Relaxed structures from a DFT study of these cases, among others:
- a bilayer of WSSe (S-W-Se from the bottom) on WSe2 in AbA BcB stacking; sites lettered from the bottom, anions in capitals, strained to a common lattice
- a bilayer of WSSe (S-W-Se from the bottom) on WSe2 in AbA CaC stacking; sites lettered from the bottom, anions in capitals, strained to a common lattice
- a bilayer of WSSe (S-W-Se from the bottom) on WSe2 midway between AbA BcB and AbA CaC stacking; sites lettered from the bottom, anions in capitals, strained to a common lattice
- a bilayer of WSSe (S-W-Se from the bottom) on WSe2 in AbA AbA stacking; sites lettered from the bottom, anions in capitals, strained to a common lattice
- a bilayer of WSSe (S-W-Se from the bottom) on WSe2 sliding from AbA BcB to AbA CaC stacking; sites lettered from the bottom, anions in capitals, strained to a common lattice
- a bilayer of WSSe (S-W-Se from the bottom) on WSe2 with its upper layer shifted 1/6 of the cell's long diagonal from AbA AbA stacking; sites lettered from the bottom, anions in capitals, strained to a common lattice
- a bilayer of WSSe (S-W-Se from the bottom) on WSe2 with its upper layer shifted 5/12 of the cell's long diagonal from AbA AbA stacking; sites lettered from the bottom, anions in capitals, strained to a common lattice
- a bilayer of WSSe (S-W-Se from the bottom) on WSe2 with its upper layer shifted 7/12 of the cell's long diagonal from AbA AbA stacking; sites lettered from the bottom, anions in capitals, strained to a common lattice

They can include metastable forms, forms that only their symmetry keeps from distorting, and reference structures, such as a clean host or a free molecule. Many lattices were held, and may come from another functional.

A free-standing sheet (1 S, 3 Se and 2 W atoms), relaxed in r2SCAN+rVV10:
6
Lattice="2.8303 -1.6341 0 2.8303 1.6341 0 0 0 24" pbc="T T F"
Se 0 0 6.815
W 1.887 0 8.495
Se 0 0 10.175
S 0 0 13.974
W 1.887 0 15.496
Se 0 0 17.185

A free-standing sheet (1 S, 3 Se and 2 W atoms), relaxed in r2SCAN+rVV10 with the layers' lateral shift held:
6
Lattice="2.8303 -1.6341 0 2.8303 1.6341 0 0 0 24" pbc="T T F"
Se 0.003 0 6.95
W 1.887 0 8.629
Se 5.658 0 10.31
S 0.946 0 13.84
W 2.83 0 15.361
Se 0.941 0 17.05

A free-standing sheet (1 S, 3 Se and 2 W atoms), relaxed in r2SCAN+rVV10:
6
Lattice="2.8303 -1.6341 0 2.8303 1.6341 0 0 0 24" pbc="T T F"
Se 0 0 7.131
W 1.887 0 8.81
Se 0 0 10.491
S 1.887 0 13.659
W 3.774 0 15.18
Se 1.887 0 16.869

A free-standing sheet (1 S, 3 Se and 2 W atoms), relaxed in r2SCAN+rVV10 with the layers' lateral shift held:
6
Lattice="2.8303 -1.6341 0 2.8303 1.6341 0 0 0 24" pbc="T T F"
Se 5.659 0 7.1
W 1.887 0 8.779
Se 0.001 0 10.46
S 2.357 0 13.69
W 4.246 0 15.211
Se 2.36 0 16.9

A free-standing sheet (1 S, 3 Se and 2 W atoms), relaxed in r2SCAN+rVV10 with the layers' lateral shift held:
6
Lattice="2.8303 -1.6341 0 2.8303 1.6341 0 0 0 24" pbc="T T F"
Se 0 0 7.065
W 1.887 0 8.745
Se 0 0 10.425
S 2.83 0 13.724
W 4.717 0 15.245
Se 2.83 0 16.935

A free-standing sheet (1 S, 3 Se and 2 W atoms), relaxed in r2SCAN+rVV10 with the layers' lateral shift held:
6
Lattice="2.8303 -1.6341 0 2.8303 1.6341 0 0 0 24" pbc="T T F"
Se 0.001 0 7.086
W 1.887 0 8.766
Se 5.659 0 10.446
S 3.303 0 13.703
W 5.189 0 15.225
Se 3.301 0 16.914

A free-standing sheet (1 S, 3 Se and 2 W atoms), relaxed in r2SCAN+rVV10:
6
Lattice="2.8303 -1.6341 0 2.8303 1.6341 0 0 0 24" pbc="T T F"
Se 0 0 7.112
W 1.887 0 8.792
Se 0 0 10.472
S 3.774 0 13.677
W 0 0 15.199
Se 3.774 0 16.888

A free-standing sheet (1 S, 3 Se and 2 W atoms), relaxed in r2SCAN+rVV10 with the layers' lateral shift held:
6
Lattice="2.8303 -1.6341 0 2.8303 1.6341 0 0 0 24" pbc="T T F"
Se 5.658 0 6.947
W 1.887 0 8.627
Se 0.003 0 10.307
S 4.714 0 13.842
W 0.944 0 15.364
Se 4.72 0 17.053

A free-standing sheet (1 S, 3 Se and 2 W atoms), relaxed in rev-vdW-DF2:
6
Lattice="2.8272 -1.6323 0 2.8272 1.6323 0 0 0 24" pbc="T T F"
Se 0 0 6.824
W 1.885 0 8.523
Se 0 0 10.225
S 0 0 13.933
W 1.885 0 15.467
Se 0 0 17.176

A free-standing sheet (1 S, 3 Se and 2 W atoms), relaxed in rev-vdW-DF2 with the layers' lateral shift held:
6
Lattice="2.8272 -1.6323 0 2.8272 1.6323 0 0 0 24" pbc="T T F"
Se 0.003 0 6.95
W 1.885 0 8.649
Se 5.651 0 10.35
S 0.945 0 13.807
W 2.827 0 15.342
Se 0.94 0 17.05

A free-standing sheet (1 S, 3 Se and 2 W atoms), relaxed in rev-vdW-DF2:
6
Lattice="2.8272 -1.6323 0 2.8272 1.6323 0 0 0 24" pbc="T T F"
Se 0 0 7.143
W 1.885 0 8.842
Se 0 0 10.543
S 1.885 0 13.613
W 3.77 0 15.148
Se 1.885 0 16.857

A free-standing sheet (1 S, 3 Se and 2 W atoms), relaxed in rev-vdW-DF2 with the layers' lateral shift held:
6
Lattice="2.8272 -1.6323 0 2.8272 1.6323 0 0 0 24" pbc="T T F"
Se 5.652 0 7.107
W 1.885 0 8.806
Se 0.002 0 10.507
S 2.355 0 13.65
W 4.241 0 15.185
Se 2.357 0 16.893

A free-standing sheet (1 S, 3 Se and 2 W atoms), relaxed in rev-vdW-DF2 with the layers' lateral shift held:
6
Lattice="2.8272 -1.6323 0 2.8272 1.6323 0 0 0 24" pbc="T T F"
Se 5.654 0 7.073
W 1.885 0 8.772
Se 0 0 10.473
S 2.827 0 13.683
W 4.712 0 15.218
Se 2.827 0 16.927

A free-standing sheet (1 S, 3 Se and 2 W atoms), relaxed in rev-vdW-DF2 with the layers' lateral shift held:
6
Lattice="2.8272 -1.6323 0 2.8272 1.6323 0 0 0 24" pbc="T T F"
Se 0.001 0 7.09
W 1.885 0 8.79
Se 5.653 0 10.49
S 3.3 0 13.666
W 5.183 0 15.201
Se 3.297 0 16.91

A free-standing sheet (1 S, 3 Se and 2 W atoms), relaxed in rev-vdW-DF2:
6
Lattice="2.8272 -1.6323 0 2.8272 1.6323 0 0 0 24" pbc="T T F"
Se 0 0 7.118
W 1.885 0 8.817
Se 0 0 10.517
S 3.77 0 13.639
W 0 0 15.174
Se 3.77 0 16.882

A free-standing sheet (1 S, 3 Se and 2 W atoms), relaxed in rev-vdW-DF2 with the layers' lateral shift held:
6
Lattice="2.8272 -1.6323 0 2.8272 1.6323 0 0 0 24" pbc="T T F"
Se 5.652 0 6.946
W 1.884 0 8.645
Se 0.003 0 10.346
S 4.709 0 13.811
W 0.943 0 15.346
Se 4.715 0 17.054

A free-standing sheet (1 S, 3 Se and 2 W atoms), relaxed in optB86b-vdW:
6
Lattice="2.8253 -1.6312 0 2.8253 1.6312 0 0 0 24" pbc="T T F"
Se 0 0 6.82
W 1.884 0 8.52
Se 0 0 10.221
S 0 0 13.936
W 1.884 0 15.471
Se 0 0 17.18

A free-standing sheet (1 S, 3 Se and 2 W atoms), relaxed in optB86b-vdW with the layers' lateral shift held:
6
Lattice="2.8253 -1.6312 0 2.8253 1.6312 0 0 0 24" pbc="T T F"
Se 0.003 0 6.943
W 1.884 0 8.643
Se 5.647 0 10.344
S 0.945 0 13.813
W 2.825 0 15.348
Se 0.939 0 17.057

A free-standing sheet (1 S, 3 Se and 2 W atoms), relaxed in optB86b-vdW:
6
Lattice="2.8253 -1.6312 0 2.8253 1.6312 0 0 0 24" pbc="T T F"
Se 0 0 7.133
W 1.884 0 8.833
Se 0 0 10.535
S 1.884 0 13.622
W 3.767 0 15.157
Se 1.884 0 16.867

A free-standing sheet (1 S, 3 Se and 2 W atoms), relaxed in optB86b-vdW with the layers' lateral shift held:
6
Lattice="2.8253 -1.6312 0 2.8253 1.6312 0 0 0 24" pbc="T T F"
Se 5.649 0 7.098
W 1.884 0 8.797
Se 0.002 0 10.499
S 2.353 0 13.658
W 4.238 0 15.193
Se 2.355 0 16.902

A free-standing sheet (1 S, 3 Se and 2 W atoms), relaxed in optB86b-vdW with the layers' lateral shift held:
6
Lattice="2.8253 -1.6312 0 2.8253 1.6312 0 0 0 24" pbc="T T F"
Se 5.65 0 7.064
W 1.884 0 8.764
Se 0 0 10.465
S 2.825 0 13.691
W 4.709 0 15.227
Se 2.825 0 16.936

A free-standing sheet (1 S, 3 Se and 2 W atoms), relaxed in optB86b-vdW with the layers' lateral shift held:
6
Lattice="2.8253 -1.6312 0 2.8253 1.6312 0 0 0 24" pbc="T T F"
Se 0.001 0 7.081
W 1.884 0 8.781
Se 5.649 0 10.482
S 3.298 0 13.674
W 5.18 0 15.21
Se 3.295 0 16.919

A free-standing sheet (1 S, 3 Se and 2 W atoms), relaxed in optB86b-vdW:
6
Lattice="2.8253 -1.6312 0 2.8253 1.6312 0 0 0 24" pbc="T T F"
Se 0 0 7.112
W 1.884 0 8.812
Se 0 0 10.513
S 3.767 0 13.643
W 0 0 15.179
Se 3.767 0 16.888

A free-standing sheet (1 S, 3 Se and 2 W atoms), relaxed in optB86b-vdW with the layers' lateral shift held:
6
Lattice="2.8253 -1.6312 0 2.8253 1.6312 0 0 0 24" pbc="T T F"
Se 5.648 0 6.939
W 1.883 0 8.639
Se 0.003 0 10.34
S 4.706 0 13.817
W 0.942 0 15.352
Se 4.712 0 17.061

A free-standing sheet (1 S, 3 Se and 2 W atoms), relaxed in LDA:
6
Lattice="2.7887 -1.6101 0 2.7887 1.6101 0 0 0 24" pbc="T T F"
Se 0 0 6.845
W 1.859 0 8.529
Se 0 0 10.213
S 0 0 13.941
W 1.859 0 15.461
Se 0 0 17.155

A free-standing sheet (1 S, 3 Se and 2 W atoms), relaxed in LDA with the layers' lateral shift held:
6
Lattice="2.7887 -1.6101 0 2.7887 1.6101 0 0 0 24" pbc="T T F"
Se 0.002 0 6.992
W 1.859 0 8.675
Se 5.575 0 10.36
S 0.932 0 13.794
W 2.789 0 15.315
Se 0.927 0 17.008

A free-standing sheet (1 S, 3 Se and 2 W atoms), relaxed in LDA:
6
Lattice="2.7887 -1.6101 0 2.7887 1.6101 0 0 0 24" pbc="T T F"
Se 0 0 7.234
W 1.859 0 8.917
Se 0 0 10.603
S 1.859 0 13.551
W 3.718 0 15.073
Se 1.859 0 16.766

A free-standing sheet (1 S, 3 Se and 2 W atoms), relaxed in LDA with the layers' lateral shift held:
6
Lattice="2.7887 -1.6101 0 2.7887 1.6101 0 0 0 24" pbc="T T F"
Se 5.576 0 7.188
W 1.859 0 8.871
Se 0.002 0 10.556
S 2.323 0 13.597
W 4.183 0 15.119
Se 2.325 0 16.812

A free-standing sheet (1 S, 3 Se and 2 W atoms), relaxed in LDA with the layers' lateral shift held:
6
Lattice="2.7887 -1.6101 0 2.7887 1.6101 0 0 0 24" pbc="T T F"
Se 5.577 0 7.146
W 1.859 0 8.83
Se 0.001 0 10.514
S 2.789 0 13.639
W 4.648 0 15.161
Se 2.788 0 16.854

A free-standing sheet (1 S, 3 Se and 2 W atoms), relaxed in LDA with the layers' lateral shift held:
6
Lattice="2.7887 -1.6101 0 2.7887 1.6101 0 0 0 24" pbc="T T F"
Se 0.001 0 7.167
W 1.859 0 8.85
Se 5.577 0 10.535
S 3.255 0 13.618
W 5.113 0 15.14
Se 3.252 0 16.833

A free-standing sheet (1 S, 3 Se and 2 W atoms), relaxed in LDA:
6
Lattice="2.7887 -1.6101 0 2.7887 1.6101 0 0 0 24" pbc="T T F"
Se 0 0 7.201
W 1.859 0 8.885
Se 0 0 10.569
S 3.718 0 13.583
W 0 0 15.106
Se 3.718 0 16.799

A free-standing sheet (1 S, 3 Se and 2 W atoms), relaxed in LDA with the layers' lateral shift held:
6
Lattice="2.7887 -1.6101 0 2.7887 1.6101 0 0 0 24" pbc="T T F"
Se 5.575 0 6.987
W 1.859 0 8.67
Se 0.002 0 10.355
S 4.646 0 13.799
W 0.93 0 15.32
Se 4.65 0 17.013

A free-standing sheet (1 S, 3 Se and 2 W atoms), relaxed in r2SCAN+rVV10 with the layers' lateral shift held:
6
Lattice="2.8303 -1.6341 0 2.8303 1.6341 0 0 0 24" pbc="T T F"
Se 2.83 1.631 7.018
W 1.887 0 8.697
Se 2.83 -1.631 10.378
S 2.83 0.405 13.772
W 4.717 0.409 15.293
Se 2.83 0.411 16.982
